Relaxed structures: Fddd Ag2SO4(011) on R-3m NaHoS2(10-14)

2 cells of Ag2SO4(011) on 3 of NaHoS2(10-14), with [01-1] along [20-2-1]; the film is strained by +2.1% and −1.6% in the plane and −0.5% along its normal. The learned potential PET-MAD placed the film on the substrate, for up to three pairs of terminations. DFT then relaxed up to 6 Å on each side of the interface, with the rest of the substrate held and the rest of the film rigid, and the same atoms of each slab alone.

The interface (40 Ag, 21 Ho, 21 Na, 80 O and 62 S atoms), relaxed in r2SCAN+rVV10:
224
Lattice="0 7.9703 0 -11.7973 0 0 0 0 51.2" pbc="T T F"
S -9.828 6.377 6.798
S -5.896 6.377 6.798
S -1.964 6.377 6.798
Na -11.794 4.295 6.925
Na -7.862 4.295 6.925
Na -3.929 4.295 6.925
S -9.831 2.114 7.005
S -5.898 2.114 7.005
S -1.966 2.114 7.005
Ho -11.796 0.184 7.089
Ho -7.863 0.184 7.089
Ho -3.931 0.184 7.089
S -7.865 0.345 9.734
S -3.932 0.345 9.734
S 0 0.345 9.734
Ho -9.831 2.267 9.736
Ho -5.899 2.267 9.736
Ho -1.966 2.267 9.736
Na -9.832 6.213 9.725
Na -5.9 6.213 9.725
Na -1.968 6.213 9.725
S -7.866 4.143 9.826
S -3.934 4.143 9.826
S -0.001 4.143 9.826
S -9.831 2.31 12.5
S -5.899 2.31 12.5
S -1.966 2.31 12.5
Na -7.865 0.209 12.575
Na -3.932 0.209 12.575
Na 0 0.209 12.575
Ho -7.865 4.194 12.575
Ho -3.932 4.194 12.575
Ho 0 4.194 12.575
S -9.831 6.079 12.65
S -5.899 6.079 12.65
S -1.966 6.079 12.65
S -7.865 4.25 15.299
S -3.932 4.25 15.299
S 0 4.25 15.299
S -7.865 0.049 15.449
S -3.932 0.049 15.449
S 0 0.049 15.449
Na -9.831 2.15 15.374
Na -5.899 2.15 15.374
Na -1.966 2.15 15.374
Ho -9.831 6.135 15.374
Ho -5.899 6.135 15.374
Ho -1.966 6.135 15.374
S -9.831 6.191 18.098
S -5.899 6.191 18.098
S -1.966 6.191 18.098
Ho -7.865 0.105 18.173
Ho -3.932 0.105 18.173
Ho 0 0.105 18.173
S -9.831 1.989 18.248
S -5.899 1.989 18.248
S -1.966 1.989 18.248
Na -7.865 4.09 18.173
Na -3.932 4.09 18.173
Na 0 4.09 18.173
S -7.855 0.156 20.913
S -3.939 0.171 20.917
S 0 0.167 20.858
Ho -1.982 2.019 20.947
S 0 3.922 20.917
Na -9.794 6.038 20.937
Na -2.003 6.033 20.928
Ho -9.796 2.034 20.983
Ho -5.912 2.042 20.991
S -3.943 3.895 21.092
Na -5.901 6.035 21.096
S -7.855 3.925 21.187
Ho -0.011 4.115 23.494
Na -0.032 7.942 23.61
S -9.941 2.121 23.663
S -5.879 2.13 23.748
S -1.885 2.136 23.723
S -1.92 5.877 23.687
Ho -3.859 4.107 23.831
S -9.862 5.879 23.779
Ho -7.962 3.964 24.001
Na -8.007 7.924 24.039
Na -3.739 7.954 24.027
S -5.918 5.834 24.077
Ag -0.633 2.229 25.848
Ag -6.172 1.537 25.988
O -3.494 3.731 25.963
Ag -10.772 6.319 26.006
O -8.552 3.616 26.129
Ag -4.995 6.238 26.347
O -2.975 7.529 26.382
O -8.576 7.685 26.366
O -0.645 0.084 26.892
O -10.468 2.405 27.075
O -1.395 5.78 27.092
S -1.825 7.18 27.244
S -9.436 3.443 27.318
S -3.577 3.368 27.398
O -4.52 2.245 27.548
O -7.122 6.097 27.511
O -10.108 4.739 27.627
S -7.834 7.392 27.599
O -6.818 0.516 27.835
O -2.235 2.965 27.895
O -4.094 4.561 28.125
O -8.597 3.06 28.47
Ag -10.846 0.537 28.676
O -2.204 7.44 28.673
Ag -4.541 0.293 28.796
Ag -6.491 4.303 28.844
Ag -0.486 4.46 28.809
O -8.745 7.389 28.778
Ag -1.786 1.506 29.903
Ag -9.137 5.366 29.945
Ag -3.147 5.554 30.047
Ag -7.672 1.512 30.081
O -11.464 2.571 30.125
O -5.565 2.554 30.142
O -11.253 6.541 30.114
O -5.339 6.524 30.122
O -9.751 1.234 31.198
O -3.852 1.234 31.198
O -7.049 5.232 31.207
O -1.15 5.232 31.207
S -10.606 2.439 31.343
S -4.708 2.439 31.343
S -6.183 6.431 31.34
S -0.285 6.431 31.34
O -9.749 3.643 31.483
O -3.85 3.643 31.483
O -7.029 7.644 31.484
O -1.13 7.644 31.484
O -11.222 6.31 32.545
O -5.324 6.31 32.545
O -11.459 2.32 32.553
O -5.561 2.32 32.553
Ag -7.66 3.551 32.737
Ag -1.762 3.551 32.737
Ag -9.122 7.536 32.739
Ag -3.223 7.536 32.739
Ag -6.182 0.477 33.881
Ag -0.283 0.477 33.881
Ag -10.613 4.466 33.877
Ag -4.714 4.466 33.877
O -8.283 1.703 34.063
O -2.384 1.703 34.063
O -8.515 5.695 34.072
O -2.616 5.695 34.072
O -9.998 0.396 35.143
O -4.099 0.396 35.143
O -6.802 4.367 35.133
O -0.903 4.367 35.133
S -9.133 1.595 35.276
S -3.234 1.595 35.276
S -7.657 5.572 35.279
S -1.758 5.572 35.279
O -9.978 2.807 35.419
O -4.079 2.807 35.419
O -6.8 6.776 35.419
O -0.901 6.776 35.419
O -8.273 1.473 36.481
O -2.374 1.473 36.481
O -8.51 5.454 36.489
O -2.611 5.454 36.489
Ag -6.172 2.7 36.675
Ag -0.274 2.7 36.675
Ag -10.61 6.685 36.673
Ag -4.711 6.685 36.673
Ag -9.132 3.611 37.817
Ag -3.233 3.611 37.817
Ag -7.663 7.6 37.812
Ag -1.764 7.6 37.812
O -11.464 0.858 38.008
O -5.565 0.858 38.008
O -11.232 4.837 37.998
O -5.333 4.837 37.998
O -7.049 3.529 39.078
O -1.15 3.529 39.078
O -9.751 7.501 39.069
O -3.852 7.501 39.069
S -10.606 0.736 39.214
S -4.708 0.736 39.214
S -6.183 4.728 39.212
S -0.285 4.728 39.212
O -9.749 1.94 39.355
O -3.85 1.94 39.355
O -7.029 5.941 39.355
O -1.13 5.941 39.355
O -11.449 0.616 40.433
O -5.55 0.616 40.433
O -11.232 4.605 40.425
O -5.333 4.605 40.425
Ag -7.621 1.889 40.68
Ag -1.722 1.889 40.68
Ag -9.168 5.878 40.682
Ag -3.269 5.878 40.682
Ag -10.425 2.735 41.716
Ag -4.526 2.735 41.716
Ag -6.374 6.719 41.723
Ag -0.475 6.719 41.723
O -8.489 0.101 41.945
O -2.59 0.101 41.945
O -8.31 4.09 41.946
O -2.412 4.09 41.946
O -6.675 2.708 43.062
O -0.776 2.708 43.062
O -10.13 6.698 43.067
O -4.231 6.698 43.067
S -7.548 3.9 43.222
S -1.65 3.9 43.222
S -9.253 7.888 43.222
S -3.355 7.888 43.222
O -10.133 1.11 43.44
O -4.235 1.11 43.44
O -6.668 5.09 43.447
O -0.769 5.09 43.447
Ag -6.31 0.497 43.987
Ag -0.411 0.497 43.987
Ag -10.489 4.479 43.981
Ag -4.591 4.479 43.981
O -8.474 3.721 44.349
O -2.576 3.721 44.349
O -8.33 7.712 44.352
O -2.431 7.712 44.352

The strained slab of Fddd Ag2SO4(011) alone (40 Ag, 80 O and 20 S atoms), relaxed in r2SCAN+rVV10:
140
Lattice="0 7.9703 0 -11.7973 0 0 0 0 32" pbc="T T F"
O -8.419 3.425 6.938
O -2.524 3.43 6.941
O -8.536 7.384 6.931
O -2.641 7.377 6.928
Ag -6.394 2.658 7.295
Ag -0.497 2.663 7.291
Ag -10.556 6.62 7.297
Ag -4.661 6.616 7.301
O -10.217 2.064 7.868
O -4.315 2.063 7.871
O -6.746 6.018 7.872
O -0.844 6.018 7.867
S -9.314 3.238 8.091
S -3.414 3.239 8.095
S -7.622 7.217 8.072
S -1.723 7.215 8.065
O -6.746 0.44 8.218
O -0.849 0.44 8.204
O -10.162 4.444 8.297
O -4.264 4.442 8.307
O -8.518 3.015 9.34
O -2.614 3.015 9.342
O -2.493 7.05 9.341
O -8.398 7.051 9.345
Ag -10.523 0.431 9.561
Ag -4.617 0.429 9.564
Ag -6.422 4.402 9.582
Ag -0.518 4.405 9.58
Ag -7.647 1.249 10.603
Ag -1.747 1.245 10.598
Ag -9.186 5.244 10.613
Ag -3.285 5.247 10.616
O -11.262 6.523 10.846
O -5.364 6.522 10.846
O -11.475 2.543 10.857
O -5.576 2.543 10.857
O -9.77 1.213 11.929
O -3.871 1.213 11.929
O -7.067 5.212 11.938
O -1.169 5.212 11.938
S -10.625 2.419 12.074
S -4.726 2.419 12.074
S -6.202 6.411 12.072
S -0.303 6.411 12.072
O -9.768 3.623 12.214
O -3.869 3.623 12.214
O -7.047 7.624 12.215
O -1.149 7.624 12.215
O -11.478 2.3 13.284
O -5.579 2.3 13.284
O -11.241 6.289 13.277
O -5.342 6.289 13.277
Ag -7.679 3.531 13.468
Ag -1.78 3.531 13.468
Ag -9.14 7.516 13.47
Ag -3.242 7.516 13.47
Ag -6.201 0.457 14.612
Ag -0.302 0.457 14.612
Ag -10.631 4.446 14.608
Ag -4.732 4.446 14.608
O -8.302 1.683 14.794
O -2.403 1.683 14.794
O -8.533 5.675 14.803
O -2.635 5.675 14.803
O -10.017 0.376 15.874
O -4.118 0.376 15.874
O -6.82 4.347 15.864
O -0.922 4.347 15.864
S -9.152 1.575 16.007
S -3.253 1.575 16.007
S -7.676 5.552 16.01
S -1.777 5.552 16.01
O -9.997 2.787 16.151
O -4.098 2.787 16.151
O -6.818 6.756 16.15
O -0.92 6.756 16.15
O -8.292 1.453 17.212
O -2.393 1.453 17.212
O -8.529 5.434 17.22
O -2.63 5.434 17.22
Ag -6.191 2.68 17.406
Ag -0.292 2.68 17.406
Ag -10.628 6.665 17.404
Ag -4.73 6.665 17.404
Ag -9.15 3.591 18.548
Ag -3.252 3.591 18.548
Ag -7.682 7.58 18.543
Ag -1.783 7.58 18.543
O -11.483 0.838 18.739
O -5.584 0.838 18.739
O -11.251 4.817 18.73
O -5.352 4.817 18.73
O -7.067 3.509 19.809
O -1.169 3.509 19.809
O -9.77 7.481 19.8
O -3.871 7.481 19.8
S -10.625 0.715 19.946
S -4.726 0.715 19.946
S -6.202 4.708 19.943
S -0.303 4.708 19.943
O -9.768 1.92 20.086
O -3.869 1.92 20.086
O -7.047 5.92 20.087
O -1.149 5.92 20.087
O -11.467 0.596 21.164
O -5.569 0.596 21.164
O -11.251 4.585 21.156
O -5.352 4.585 21.156
Ag -7.639 1.869 21.411
Ag -1.741 1.869 21.411
Ag -9.186 5.858 21.413
Ag -3.288 5.858 21.413
Ag -10.444 2.715 22.448
Ag -4.545 2.715 22.448
Ag -6.393 6.699 22.454
Ag -0.494 6.699 22.454
O -8.508 0.081 22.677
O -2.609 0.081 22.677
O -8.329 4.07 22.677
O -2.43 4.07 22.677
O -6.694 2.688 23.793
O -0.795 2.688 23.793
O -10.149 6.678 23.799
O -4.25 6.678 23.799
S -7.567 3.88 23.953
S -1.668 3.88 23.953
S -9.272 7.868 23.953
S -3.373 7.868 23.953
O -10.152 1.09 24.171
O -4.253 1.09 24.171
O -6.686 5.07 24.178
O -0.788 5.07 24.178
Ag -6.329 0.477 24.718
Ag -0.43 0.477 24.718
Ag -10.508 4.459 24.713
Ag -4.61 4.459 24.713
O -8.493 3.701 25.08
O -2.594 3.701 25.08
O -8.348 7.692 25.083
O -2.45 7.692 25.083
